Relaxed structures: Pnma TlAgTe(001) on R-3m SnSb2Te4(0001)

3 cells of TlAgTe(001) on 8 of SnSb2Te4(0001), with [100] along [1-210]; the film is strained by +2.6% and −0.7% in the plane and −1.8% along its normal. The learned potential PET-MAD placed the film on the substrate, for up to three pairs of terminations. DFT then relaxed up to 6 Å on each side of the interface, with the rest of the substrate held and the rest of the film rigid, and the same atoms of each slab alone.

The interface (36 Ag, 32 Sb, 16 Sn, 100 Te and 36 Tl atoms), relaxed in r2SCAN+rVV10:
220
Lattice="8.6659 0 0 0 15.0097 0 0 0 64" pbc="T T F"
Te 2.168 1.255 7.228
Te 6.501 1.255 7.228
Te 0.002 5.007 7.228
Te 4.335 5.007 7.228
Te 2.168 8.76 7.228
Te 6.501 8.76 7.228
Te 0.002 12.512 7.228
Te 4.335 12.512 7.228
Sb 0.004 0.007 8.893
Sb 4.337 0.007 8.893
Sb 2.171 3.759 8.893
Sb 6.503 3.759 8.893
Sb 0.004 7.511 8.893
Sb 4.337 7.511 8.893
Sb 2.171 11.264 8.893
Sb 6.503 11.264 8.893
Te 4.331 2.504 10.876
Te 8.664 2.504 10.876
Te 2.165 6.256 10.876
Te 6.498 6.256 10.876
Te 4.331 10.009 10.876
Te 8.664 10.009 10.876
Te 2.165 13.761 10.876
Te 6.498 13.761 10.876
Sn 2.167 1.251 12.749
Sn 6.499 1.251 12.749
Sn 0 5.003 12.749
Sn 4.333 5.003 12.749
Sn 2.167 8.756 12.749
Sn 6.499 8.756 12.749
Sn 0 12.508 12.749
Sn 4.333 12.508 12.749
Te 0 0 14.63
Te 4.333 0 14.63
Te 2.167 3.752 14.63
Te 6.499 3.752 14.63
Te 0 7.505 14.63
Te 4.333 7.505 14.63
Te 2.167 11.257 14.63
Te 6.499 11.257 14.63
Sb 0 2.502 16.605
Sb 4.333 2.502 16.605
Sb 2.167 6.254 16.605
Sb 6.499 6.254 16.605
Sb 0 10.006 16.605
Sb 4.333 10.006 16.605
Sb 2.167 13.759 16.605
Sb 6.499 13.759 16.605
Te 2.167 1.251 18.263
Te 6.499 1.251 18.263
Te 0 5.003 18.263
Te 4.333 5.003 18.263
Te 2.167 8.756 18.263
Te 6.499 8.756 18.263
Te 0 12.508 18.263
Te 4.333 12.508 18.263
Te 0 0 21.339
Te 4.333 0 21.339
Te 2.167 3.752 21.339
Te 6.499 3.752 21.339
Te 0 7.505 21.339
Te 4.333 7.505 21.339
Te 2.167 11.257 21.339
Te 6.499 11.257 21.339
Sb 0 2.502 22.997
Sb 4.333 2.502 22.997
Sb 2.167 6.254 22.997
Sb 6.499 6.254 22.997
Sb 0 10.006 22.997
Sb 4.333 10.006 22.997
Sb 2.167 13.759 22.997
Sb 6.499 13.759 22.997
Te 2.167 1.251 24.972
Te 6.499 1.251 24.972
Te 0 5.003 24.972
Te 4.333 5.003 24.972
Te 2.167 8.756 24.972
Te 6.499 8.756 24.972
Te 0 12.508 24.972
Te 4.333 12.508 24.972
Sn 0 0 26.853
Sn 4.333 0 26.853
Sn 2.167 3.752 26.853
Sn 6.499 3.752 26.853
Sn 0 7.505 26.853
Sn 4.333 7.505 26.853
Sn 2.167 11.257 26.853
Sn 6.499 11.257 26.853
Te 4.295 2.506 28.71
Te 8.665 2.503 28.701
Te 8.655 9.995 28.747
Te 2.174 13.717 28.721
Te 6.518 13.795 28.718
Te 6.512 6.239 28.774
Te 2.191 6.256 28.789
Te 4.335 9.994 28.752
Sb 2.206 1.345 30.635
Sb 4.215 12.566 30.626
Sb 6.488 1.156 30.688
Sb 4.33 5.011 30.736
Sb 2.166 8.791 30.698
Sb 8.639 5.023 30.785
Sb 6.555 8.738 30.777
Sb 8.628 12.502 30.76
Te 4.33 0.019 32.341
Te 2.196 3.673 32.391
Te 4.318 7.495 32.362
Te 2.198 11.346 32.369
Te 8.547 15.001 32.373
Te 6.552 3.774 32.51
Te 8.665 7.474 32.456
Te 6.556 11.199 32.497
Ag 7.512 4.813 35.015
Ag 7.52 10.288 35.012
Te 1.942 0.012 35.219
Ag 7.886 0.015 35.247
Te 1.55 5.287 35.257
Te 1.553 9.834 35.307
Tl 4.196 2.583 35.383
Tl 4.204 12.468 35.395
Tl 4.117 7.551 35.778
Tl 0.334 2.571 36.909
Tl 0.342 12.52 36.95
Te 5.981 0.04 37.12
Tl 0.21 7.547 37.087
Te 5.944 4.992 37.245
Te 5.961 10.083 37.252
Ag 2.982 4.993 37.626
Ag 2.99 0.039 37.749
Ag 2.992 10.076 37.681
Ag 6.122 2.478 38.622
Ag 6.156 7.531 38.609
Ag 6.128 12.597 38.618
Te 3.008 2.539 39.041
Te 3.028 7.53 39.054
Te 3.022 12.551 39.053
Tl 0.224 0.044 39.491
Tl 0.265 5.048 39.515
Tl 0.263 10.046 39.521
Tl 4.603 0.033 40.66
Tl 4.603 5.037 40.66
Tl 4.603 10.04 40.66
Te 7.242 2.568 41.2
Te 7.242 7.571 41.2
Te 7.242 12.575 41.2
Ag 1.562 2.507 41.402
Ag 1.562 7.51 41.402
Ag 1.562 12.513 41.402
Ag 7.407 0.066 42.598
Ag 7.407 5.07 42.598
Ag 7.407 10.073 42.598
Te 1.734 0.004 42.797
Te 1.734 5.007 42.797
Te 1.734 10.011 42.797
Tl 4.368 2.539 43.337
Tl 4.368 7.543 43.337
Tl 4.368 12.546 43.337
Tl 0.028 2.529 44.51
Tl 0.028 7.532 44.51
Tl 0.028 12.536 44.51
Te 6.067 0.003 45.048
Te 6.067 5.007 45.048
Te 6.067 10.01 45.048
Ag 3.073 0.07 45.246
Ag 3.073 5.073 45.246
Ag 3.073 10.077 45.246
Ag 5.891 2.502 46.446
Ag 5.891 7.506 46.446
Ag 5.891 12.509 46.446
Te 2.908 2.566 46.645
Te 2.908 7.57 46.645
Te 2.908 12.573 46.645
Tl 0.273 0.024 47.184
Tl 0.273 5.028 47.184
Tl 0.273 10.031 47.184
Tl 4.603 0.033 48.353
Tl 4.603 5.037 48.353
Tl 4.603 10.04 48.353
Te 7.242 2.568 48.893
Te 7.242 7.571 48.893
Te 7.242 12.575 48.893
Ag 1.562 2.507 49.095
Ag 1.562 7.51 49.095
Ag 1.562 12.513 49.095
Ag 7.407 0.066 50.291
Ag 7.407 5.07 50.291
Ag 7.407 10.073 50.291
Te 1.734 0.004 50.491
Te 1.734 5.007 50.491
Te 1.734 10.011 50.491
Tl 4.368 2.539 51.03
Tl 4.368 7.543 51.03
Tl 4.368 12.546 51.03
Tl 0.091 2.527 52.14
Tl 0.091 7.53 52.14
Tl 0.091 12.534 52.14
Te 5.976 0.029 52.691
Te 5.976 5.032 52.691
Te 5.976 10.035 52.691
Ag 2.954 0.042 53.029
Ag 2.954 5.045 53.029
Ag 2.954 10.048 53.029
Ag 6.06 2.528 54.145
Ag 6.06 7.531 54.145
Ag 6.06 12.534 54.145
Te 3.036 2.538 54.391
Te 3.036 7.541 54.391
Te 3.036 12.544 54.391
Tl 8.579 0.021 54.691
Tl 8.579 5.024 54.691
Tl 8.579 10.027 54.691
Ag 0.917 2.524 55.963
Ag 0.917 7.527 55.963
Ag 0.917 12.53 55.963
Tl 4.842 0.042 56.343
Tl 4.842 5.045 56.343
Tl 4.842 10.048 56.343
Te 7.07 2.535 56.762
Te 7.07 7.538 56.762
Te 7.07 12.541 56.762

The strained slab of Pnma TlAgTe(001) alone (36 Ag, 36 Te and 36 Tl atoms), relaxed in r2SCAN+rVV10:
108
Lattice="8.6659 0 0 0 15.0097 0 0 0 35.84" pbc="T T F"
Te 1.895 0.042 7.014
Te 1.893 5.045 7.014
Te 1.893 10.046 7.013
Tl 4.14 2.541 7.5
Tl 4.141 7.546 7.495
Tl 4.14 12.55 7.499
Ag 8.053 0.041 7.826
Ag 8.047 5.049 7.816
Ag 8.047 10.044 7.816
Tl 0.411 2.549 9.045
Tl 0.413 7.547 9.049
Tl 0.411 12.545 9.046
Te 5.926 0.039 9.389
Te 5.926 5.043 9.388
Te 5.926 10.046 9.388
Ag 2.885 0.043 9.61
Ag 2.889 5.048 9.607
Ag 2.889 10.048 9.607
Ag 6.049 2.538 10.739
Ag 6.054 7.542 10.737
Ag 6.049 12.544 10.739
Te 2.997 2.544 11.072
Te 2.999 7.547 11.074
Te 2.997 12.55 11.072
Tl 0.228 0.044 11.603
Tl 0.229 5.048 11.606
Tl 0.23 10.05 11.606
Tl 4.613 0.036 12.732
Tl 4.613 5.039 12.732
Tl 4.613 10.042 12.732
Te 7.252 2.57 13.272
Te 7.252 7.574 13.272
Te 7.252 12.577 13.272
Ag 1.572 2.509 13.474
Ag 1.572 7.512 13.474
Ag 1.572 12.515 13.474
Ag 7.417 0.069 14.67
Ag 7.417 5.072 14.67
Ag 7.417 10.075 14.67
Te 1.744 0.006 14.869
Te 1.744 5.009 14.869
Te 1.744 10.013 14.869
Tl 4.378 2.542 15.409
Tl 4.378 7.545 15.409
Tl 4.378 12.548 15.409
Tl 0.038 2.531 16.582
Tl 0.038 7.534 16.582
Tl 0.038 12.538 16.582
Te 6.077 0.006 17.12
Te 6.077 5.009 17.12
Te 6.077 10.012 17.12
Ag 3.083 0.072 17.318
Ag 3.083 5.076 17.318
Ag 3.083 10.079 17.318
Ag 5.9 2.505 18.518
Ag 5.9 7.508 18.518
Ag 5.9 12.511 18.518
Te 2.918 2.569 18.717
Te 2.918 7.572 18.717
Te 2.918 12.575 18.717
Tl 0.283 0.027 19.256
Tl 0.283 5.03 19.256
Tl 0.283 10.033 19.256
Tl 4.613 0.036 20.425
Tl 4.613 5.039 20.425
Tl 4.613 10.042 20.425
Te 7.252 2.57 20.965
Te 7.252 7.574 20.965
Te 7.252 12.577 20.965
Ag 1.572 2.509 21.167
Ag 1.572 7.512 21.167
Ag 1.572 12.515 21.167
Ag 7.417 0.069 22.363
Ag 7.417 5.072 22.363
Ag 7.417 10.075 22.363
Te 1.744 0.006 22.563
Te 1.744 5.009 22.563
Te 1.744 10.013 22.563
Tl 4.378 2.542 23.102
Tl 4.378 7.545 23.102
Tl 4.378 12.548 23.102
Tl 0.101 2.529 24.212
Tl 0.101 7.532 24.212
Tl 0.101 12.536 24.212
Te 5.986 0.031 24.763
Te 5.986 5.034 24.763
Te 5.986 10.037 24.763
Ag 2.963 0.044 25.102
Ag 2.963 5.047 25.102
Ag 2.963 10.051 25.102
Ag 6.07 2.53 26.217
Ag 6.07 7.533 26.217
Ag 6.07 12.537 26.217
Te 3.046 2.54 26.463
Te 3.046 7.543 26.463
Te 3.046 12.546 26.463
Tl 8.589 0.023 26.763
Tl 8.589 5.026 26.763
Tl 8.589 10.03 26.763
Ag 0.927 2.526 28.035
Ag 0.927 7.529 28.035
Ag 0.927 12.533 28.035
Tl 4.852 0.044 28.415
Tl 4.852 5.047 28.415
Tl 4.852 10.05 28.415
Te 7.079 2.537 28.834
Te 7.079 7.54 28.834
Te 7.079 12.543 28.834

The interface (36 Ag, 32 Sb, 16 Sn, 100 Te and 36 Tl atoms), relaxed in r2SCAN+rVV10:
220
Lattice="8.6659 0 0 0 15.0097 0 0 0 64" pbc="T T F"
Te 2.168 1.255 7.071
Te 6.501 1.255 7.071
Te 0.002 5.007 7.071
Te 4.335 5.007 7.071
Te 2.168 8.76 7.071
Te 6.501 8.76 7.071
Te 0.002 12.512 7.071
Te 4.335 12.512 7.071
Sb 0.004 0.007 8.736
Sb 4.337 0.007 8.736
Sb 2.171 3.759 8.736
Sb 6.503 3.759 8.736
Sb 0.004 7.511 8.736
Sb 4.337 7.511 8.736
Sb 2.171 11.264 8.736
Sb 6.503 11.264 8.736
Te 4.331 2.504 10.719
Te 8.664 2.504 10.719
Te 2.165 6.256 10.719
Te 6.498 6.256 10.719
Te 4.331 10.009 10.719
Te 8.664 10.009 10.719
Te 2.165 13.761 10.719
Te 6.498 13.761 10.719
Sn 2.167 1.251 12.592
Sn 6.499 1.251 12.592
Sn 0 5.003 12.592
Sn 4.333 5.003 12.592
Sn 2.167 8.756 12.592
Sn 6.499 8.756 12.592
Sn 0 12.508 12.592
Sn 4.333 12.508 12.592
Te 0 0 14.473
Te 4.333 0 14.473
Te 2.167 3.752 14.473
Te 6.499 3.752 14.473
Te 0 7.505 14.473
Te 4.333 7.505 14.473
Te 2.167 11.257 14.473
Te 6.499 11.257 14.473
Sb 0 2.502 16.448
Sb 4.333 2.502 16.448
Sb 2.167 6.254 16.448
Sb 6.499 6.254 16.448
Sb 0 10.006 16.448
Sb 4.333 10.006 16.448
Sb 2.167 13.759 16.448
Sb 6.499 13.759 16.448
Te 2.167 1.251 18.105
Te 6.499 1.251 18.105
Te 0 5.003 18.105
Te 4.333 5.003 18.105
Te 2.167 8.756 18.105
Te 6.499 8.756 18.105
Te 0 12.508 18.105
Te 4.333 12.508 18.105
Te 0 0 21.182
Te 4.333 0 21.182
Te 2.167 3.752 21.182
Te 6.499 3.752 21.182
Te 0 7.505 21.182
Te 4.333 7.505 21.182
Te 2.167 11.257 21.182
Te 6.499 11.257 21.182
Sb 0 2.502 22.84
Sb 4.333 2.502 22.84
Sb 2.167 6.254 22.84
Sb 6.499 6.254 22.84
Sb 0 10.006 22.84
Sb 4.333 10.006 22.84
Sb 2.167 13.759 22.84
Sb 6.499 13.759 22.84
Te 2.167 1.251 24.815
Te 6.499 1.251 24.815
Te 0 5.003 24.815
Te 4.333 5.003 24.815
Te 2.167 8.756 24.815
Te 6.499 8.756 24.815
Te 0 12.508 24.815
Te 4.333 12.508 24.815
Sn 0 0 26.695
Sn 4.333 0 26.695
Sn 2.167 3.752 26.695
Sn 6.499 3.752 26.695
Sn 0 7.505 26.695
Sn 4.333 7.505 26.695
Sn 2.167 11.257 26.695
Sn 6.499 11.257 26.695
Te 0.005 2.494 28.587
Te 4.343 2.513 28.591
Te 2.167 6.241 28.575
Te 6.513 6.252 28.572
Te -0.001 9.974 28.606
Te 4.308 10.007 28.578
Te 6.501 13.73 28.581
Te 2.168 13.769 28.578
Sb 6.502 1.203 30.514
Sb 2.199 1.331 30.549
Sb 8.656 5.035 30.506
Sb 6.528 8.754 30.532
Sb 4.284 12.51 30.538
Sb 4.296 4.994 30.628
Sb 2.203 8.804 30.585
Sb 0.023 12.532 30.551
Te 6.472 3.676 32.18
Te 8.627 7.511 32.211
Te 6.482 11.294 32.18
Te 0.057 14.996 32.175
Te 4.325 14.995 32.24
Te 2.19 3.766 32.284
Te 4.342 7.49 32.34
Te 2.181 11.236 32.273
Tl 6.779 14.864 34.849
Tl 7.151 5.409 34.896
Tl 7.36 9.719 34.965
Te 0.211 2.492 35.066
Ag 3.836 7.385 35.197
Te 0.447 12.533 35.3
Te 1.027 7.45 35.609
Ag 3.206 12.35 35.822
Ag 2.897 2.432 35.853
Te 4.293 9.895 36.547
Ag 0.988 0.122 36.562
Te 4.174 4.874 36.556
Ag 1.203 4.712 36.652
Ag 1.382 10.165 36.738
Te 3.965 14.95 36.674
Tl 6.468 2.474 37.41
Tl 6.505 12.43 37.461
Tl 6.639 7.457 37.575
Tl 2.224 7.404 38.539
Tl 2.133 12.574 38.667
Tl 2.171 2.405 38.766
Te 8.357 4.912 39.066
Te 8.397 9.949 39.068
Te 8.309 14.957 39.066
Ag 5.149 4.983 39.203
Ag 5.167 9.987 39.23
Ag 5.169 14.995 39.219
Ag 8.163 2.418 40.468
Ag 8.163 7.421 40.468
Ag 8.163 12.425 40.468
Te 5.181 2.482 40.667
Te 5.181 7.485 40.667
Te 5.181 12.489 40.667
Tl 2.546 4.943 41.206
Tl 2.546 9.947 41.206
Tl 2.546 14.95 41.206
Tl 6.876 4.952 42.375
Tl 6.876 9.956 42.375
Tl 6.876 14.959 42.375
Te 0.849 2.484 42.914
Te 0.849 7.487 42.914
Te 0.849 12.491 42.914
Ag 3.835 2.422 43.116
Ag 3.835 7.426 43.116
Ag 3.835 12.429 43.116
Ag 1.014 4.985 44.312
Ag 1.014 9.989 44.312
Ag 1.014 14.992 44.312
Te 4.007 4.923 44.512
Te 4.007 9.926 44.512
Te 4.007 14.93 44.512
Tl 6.641 2.455 45.051
Tl 6.641 7.458 45.051
Tl 6.641 12.462 45.051
Tl 2.301 2.445 46.225
Tl 2.301 7.448 46.225
Tl 2.301 12.451 46.225
Te 8.34 4.923 46.763
Te 8.34 9.926 46.763
Te 8.34 14.929 46.763
Ag 5.346 4.989 46.961
Ag 5.346 9.992 46.961
Ag 5.346 14.996 46.961
Ag 8.163 2.418 48.161
Ag 8.163 7.421 48.161
Ag 8.163 12.425 48.161
Te 5.181 2.482 48.36
Te 5.181 7.485 48.36
Te 5.181 12.489 48.36
Tl 2.546 4.943 48.899
Tl 2.546 9.947 48.899
Tl 2.546 14.95 48.899
Tl 6.876 4.952 50.068
Tl 6.876 9.956 50.068
Tl 6.876 14.959 50.068
Te 0.849 2.484 50.608
Te 0.849 7.487 50.608
Te 0.849 12.491 50.608
Ag 3.835 2.422 50.81
Ag 3.835 7.426 50.81
Ag 3.835 12.429 50.81
Ag 0.934 4.983 52.047
Ag 0.934 9.986 52.047
Ag 0.934 14.989 52.047
Te 4.068 4.938 52.254
Te 4.068 9.941 52.254
Te 4.068 14.944 52.254
Tl 6.51 2.45 52.516
Tl 6.51 7.453 52.516
Tl 6.51 12.457 52.516
Tl 2.264 2.453 53.87
Tl 2.264 7.456 53.87
Tl 2.264 12.459 53.87
Te 8.563 4.945 54.678
Ag 5.562 4.966 54.736
Te 8.563 9.948 54.678
Ag 5.562 9.969 54.736
Ag 5.562 14.972 54.736
Te 8.563 14.952 54.678
Ag 7.397 2.441 55.305
Ag 7.397 7.444 55.305
Ag 7.397 12.447 55.305
Te 4.748 2.46 56.168
Te 4.748 7.464 56.168
Te 4.748 12.467 56.168
Tl 2.809 4.965 56.922
Tl 2.809 9.968 56.922
Tl 2.809 14.971 56.922

The strained slab of Pnma TlAgTe(001) alone (36 Ag, 36 Te and 36 Tl atoms), relaxed in r2SCAN+rVV10:
108
Lattice="8.6659 0 0 0 15.0097 0 0 0 35.84" pbc="T T F"
Tl 7.119 4.958 6.726
Tl 7.115 9.954 6.721
Tl 7.113 14.968 6.718
Te 0.43 2.455 7.393
Te 0.438 7.458 7.388
Te 0.42 12.461 7.385
Ag 3.05 2.458 8.28
Ag 3.055 7.463 8.281
Ag 3.038 12.462 8.28
Ag 1.199 4.959 8.819
Ag 1.197 9.964 8.815
Ag 1.19 14.959 8.816
Te 4.239 4.958 8.861
Te 4.239 9.965 8.861
Te 4.234 14.962 8.86
Tl 6.591 2.455 9.696
Tl 6.598 7.461 9.695
Tl 6.594 12.465 9.695
Tl 2.147 2.438 11.038
Tl 2.152 7.442 11.039
Tl 2.151 12.447 11.042
Te 8.401 4.938 11.316
Te 8.402 9.942 11.315
Te 8.399 14.944 11.316
Ag 5.157 4.983 11.512
Ag 5.158 9.986 11.512
Ag 5.152 14.99 11.511
Ag 8.155 2.419 12.752
Ag 8.155 7.422 12.752
Ag 8.155 12.425 12.752
Te 5.172 2.483 12.951
Te 5.172 7.486 12.951
Te 5.172 12.489 12.951
Tl 2.537 4.944 13.49
Tl 2.537 9.947 13.49
Tl 2.537 14.95 13.49
Tl 6.867 4.953 14.659
Tl 6.867 9.956 14.659
Tl 6.867 14.96 14.659
Te 0.841 2.485 15.199
Te 0.841 7.488 15.199
Te 0.841 12.491 15.199
Ag 3.827 2.423 15.401
Ag 3.827 7.426 15.401
Ag 3.827 12.429 15.401
Ag 1.006 4.986 16.597
Ag 1.006 9.989 16.597
Ag 1.006 14.992 16.597
Te 3.999 4.924 16.797
Te 3.999 9.927 16.797
Te 3.999 14.93 16.797
Tl 6.633 2.456 17.336
Tl 6.633 7.459 17.336
Tl 6.633 12.462 17.336
Tl 2.293 2.445 18.509
Tl 2.293 7.449 18.509
Tl 2.293 12.452 18.509
Te 8.332 4.923 19.048
Te 8.332 9.926 19.048
Te 8.332 14.93 19.048
Ag 5.338 4.99 19.246
Ag 5.338 9.993 19.246
Ag 5.338 14.996 19.246
Ag 8.155 2.419 20.446
Ag 8.155 7.422 20.446
Ag 8.155 12.425 20.446
Te 5.172 2.483 20.645
Te 5.172 7.486 20.645
Te 5.172 12.489 20.645
Tl 2.537 4.944 21.183
Tl 2.537 9.947 21.183
Tl 2.537 14.95 21.183
Tl 6.867 4.953 22.353
Tl 6.867 9.956 22.353
Tl 6.867 14.96 22.353
Te 0.841 2.485 22.892
Te 0.841 7.488 22.892
Te 0.841 12.491 22.892
Ag 3.827 2.423 23.094
Ag 3.827 7.426 23.094
Ag 3.827 12.429 23.094
Ag 0.926 4.984 24.331
Ag 0.926 9.987 24.331
Ag 0.926 14.99 24.331
Te 4.06 4.938 24.538
Te 4.06 9.941 24.538
Te 4.06 14.945 24.538
Tl 6.502 2.451 24.8
Tl 6.502 7.454 24.8
Tl 6.502 12.457 24.8
Tl 2.256 2.453 26.154
Tl 2.256 7.457 26.154
Tl 2.256 12.46 26.154
Te 8.555 4.946 26.962
Ag 5.554 4.966 27.021
Te 8.555 9.949 26.962
Ag 5.554 9.969 27.021
Ag 5.554 14.973 27.021
Te 8.555 14.952 26.962
Ag 7.389 2.442 27.59
Ag 7.389 7.445 27.59
Ag 7.389 12.448 27.59
Te 4.74 2.461 28.453
Te 4.74 7.464 28.453
Te 4.74 12.467 28.453
Tl 2.801 4.965 29.207
Tl 2.801 9.969 29.207
Tl 2.801 14.972 29.207

The interface (36 Ag, 32 Sb, 16 Sn, 100 Te and 36 Tl atoms), relaxed in r2SCAN+rVV10:
220
Lattice="8.6659 0 0 0 15.0097 0 0 0 64.8" pbc="T T F"
Te 2.168 1.255 6.515
Te 6.501 1.255 6.515
Te 0.002 5.007 6.515
Te 4.335 5.007 6.515
Te 2.168 8.76 6.515
Te 6.501 8.76 6.515
Te 0.002 12.512 6.515
Te 4.335 12.512 6.515
Sb 0.004 0.007 8.18
Sb 4.337 0.007 8.18
Sb 2.171 3.759 8.18
Sb 6.503 3.759 8.18
Sb 0.004 7.511 8.18
Sb 4.337 7.511 8.18
Sb 2.171 11.264 8.18
Sb 6.503 11.264 8.18
Te 4.331 2.504 10.164
Te 8.664 2.504 10.164
Te 2.165 6.256 10.164
Te 6.498 6.256 10.164
Te 4.331 10.009 10.164
Te 8.664 10.009 10.164
Te 2.165 13.761 10.164
Te 6.498 13.761 10.164
Sn 2.167 1.251 12.037
Sn 6.499 1.251 12.037
Sn 0 5.003 12.037
Sn 4.333 5.003 12.037
Sn 2.167 8.756 12.037
Sn 6.499 8.756 12.037
Sn 0 12.508 12.037
Sn 4.333 12.508 12.037
Te 0 0 13.917
Te 4.333 0 13.917
Te 2.167 3.752 13.917
Te 6.499 3.752 13.917
Te 0 7.505 13.917
Te 4.333 7.505 13.917
Te 2.167 11.257 13.917
Te 6.499 11.257 13.917
Sb 0 2.502 15.892
Sb 4.333 2.502 15.892
Sb 2.167 6.254 15.892
Sb 6.499 6.254 15.892
Sb 0 10.006 15.892
Sb 4.333 10.006 15.892
Sb 2.167 13.759 15.892
Sb 6.499 13.759 15.892
Te 2.167 1.251 17.55
Te 6.499 1.251 17.55
Te 0 5.003 17.55
Te 4.333 5.003 17.55
Te 2.167 8.756 17.55
Te 6.499 8.756 17.55
Te 0 12.508 17.55
Te 4.333 12.508 17.55
Te 0 0 20.626
Te 4.333 0 20.626
Te 2.167 3.752 20.626
Te 6.499 3.752 20.626
Te 0 7.505 20.626
Te 4.333 7.505 20.626
Te 2.167 11.257 20.626
Te 6.499 11.257 20.626
Sb 0 2.502 22.284
Sb 4.333 2.502 22.284
Sb 2.167 6.254 22.284
Sb 6.499 6.254 22.284
Sb 0 10.006 22.284
Sb 4.333 10.006 22.284
Sb 2.167 13.759 22.284
Sb 6.499 13.759 22.284
Te 2.167 1.251 24.259
Te 6.499 1.251 24.259
Te 0 5.003 24.259
Te 4.333 5.003 24.259
Te 2.167 8.756 24.259
Te 6.499 8.756 24.259
Te 0 12.508 24.259
Te 4.333 12.508 24.259
Sn 0 0 26.14
Sn 4.333 0 26.14
Sn 2.167 3.752 26.14
Sn 6.499 3.752 26.14
Sn 0 7.505 26.14
Sn 4.333 7.505 26.14
Sn 2.167 11.257 26.14
Sn 6.499 11.257 26.14
Te 4.329 2.499 28.03
Te 8.664 2.501 28.03
Te 6.496 6.251 28.048
Te 4.332 10.001 28.048
Te 8.664 9.993 28.03
Te 6.49 13.743 28.018
Te 2.175 13.761 28.029
Te 2.172 6.243 28.056
Sb 2.162 1.295 30.005
Sb 6.489 1.257 29.983
Sb 4.316 5.035 30.013
Sb 6.497 8.748 30.022
Sb 2.15 8.769 30.007
Sb 4.33 12.524 30.014
Sb 0 12.551 29.964
Sb 0.014 4.995 30.055
Te 4.307 0.005 31.666
Te 2.165 3.747 31.718
Te 6.508 3.694 31.683
Te 0 7.492 31.711
Te 4.319 7.503 31.699
Te 2.125 11.267 31.669
Te 6.539 11.27 31.679
Te 0.006 14.996 31.658
Tl 4.352 10.66 34.132
Tl 6.359 1.014 34.311
Tl 6.281 5.957 34.386
Te 4.229 3.295 35.37
Te 4.122 13.614 35.451
Te 4.059 7.836 35.727
Ag 6.176 9.288 36.406
Ag 6.725 3.374 36.624
Ag 6.669 13.709 36.554
Ag 4.627 1.028 37.06
Te 7.89 11.19 37.121
Te 8.034 0.991 37.243
Ag 4.757 5.462 37.224
Te 7.788 5.911 37.292
Ag 4.811 11.629 37.333
Tl 1.712 3.512 37.68
Tl 1.522 8.45 37.808
Tl 1.747 13.514 37.776
Tl 5.912 8.201 39.12
Tl 5.95 3.37 39.419
Tl 6.024 13.521 39.423
Te 3.436 0.897 39.591
Te 3.379 5.873 39.632
Te 3.383 10.892 39.579
Ag 0.245 10.939 39.737
Ag 0.309 5.932 39.827
Ag 0.368 0.95 39.861
Ag 3.237 3.377 41.015
Ag 3.237 8.381 41.015
Ag 3.237 13.384 41.015
Te 0.254 3.441 41.214
Te 0.254 8.445 41.214
Te 0.254 13.448 41.214
Tl 6.285 0.899 41.753
Tl 6.285 5.903 41.753
Tl 6.285 10.906 41.753
Tl 1.949 0.908 42.922
Tl 1.949 5.912 42.922
Tl 1.949 10.915 42.922
Te 4.588 3.443 43.462
Te 4.588 8.446 43.462
Te 4.588 13.449 43.462
Ag 7.574 3.381 43.663
Ag 7.574 8.385 43.663
Ag 7.574 13.388 43.663
Ag 4.753 0.941 44.86
Ag 4.753 5.944 44.86
Ag 4.753 10.948 44.86
Te 7.746 0.879 45.059
Te 7.746 5.882 45.059
Te 7.746 10.885 45.059
Tl 1.714 3.414 45.599
Tl 1.714 8.418 45.599
Tl 1.714 13.421 45.599
Tl 6.04 3.404 46.772
Tl 6.04 8.407 46.772
Tl 6.04 13.41 46.772
Te 3.414 0.878 47.31
Te 3.414 5.882 47.31
Te 3.414 10.885 47.31
Ag 0.419 0.945 47.508
Ag 0.419 5.948 47.508
Ag 0.419 10.951 47.508
Ag 3.237 3.377 48.708
Ag 3.237 8.381 48.708
Ag 3.237 13.384 48.708
Te 0.254 3.441 48.907
Te 0.254 8.445 48.907
Te 0.254 13.448 48.907
Tl 6.285 0.899 49.446
Tl 6.285 5.903 49.446
Tl 6.285 10.906 49.446
Tl 1.949 0.908 50.615
Tl 1.949 5.912 50.615
Tl 1.949 10.915 50.615
Te 4.588 3.443 51.155
Te 4.588 8.446 51.155
Te 4.588 13.449 51.155
Ag 7.574 3.381 51.357
Ag 7.574 8.385 51.357
Ag 7.574 13.388 51.357
Ag 4.666 0.941 52.554
Ag 4.666 5.944 52.554
Ag 4.666 10.947 52.554
Te 7.752 0.893 52.799
Te 7.752 5.896 52.799
Te 7.752 10.899 52.799
Tl 1.596 3.41 52.982
Tl 1.596 8.414 52.982
Tl 1.596 13.417 52.982
Tl 6.072 3.408 54.631
Tl 6.072 8.411 54.631
Tl 6.072 13.414 54.631
Ag 0.613 0.912 55.172
Te 3.623 0.898 55.179
Ag 0.613 5.915 55.172
Te 3.623 5.901 55.179
Ag 0.613 10.918 55.172
Te 3.623 10.905 55.179
Ag 2.452 3.397 55.751
Ag 2.452 8.401 55.751
Ag 2.452 13.404 55.751
Te 8.575 3.414 56.843
Te 8.575 8.418 56.843
Te 8.575 13.421 56.843
Tl 1.554 0.902 58.204
Tl 1.554 5.905 58.204
Tl 1.554 10.908 58.204
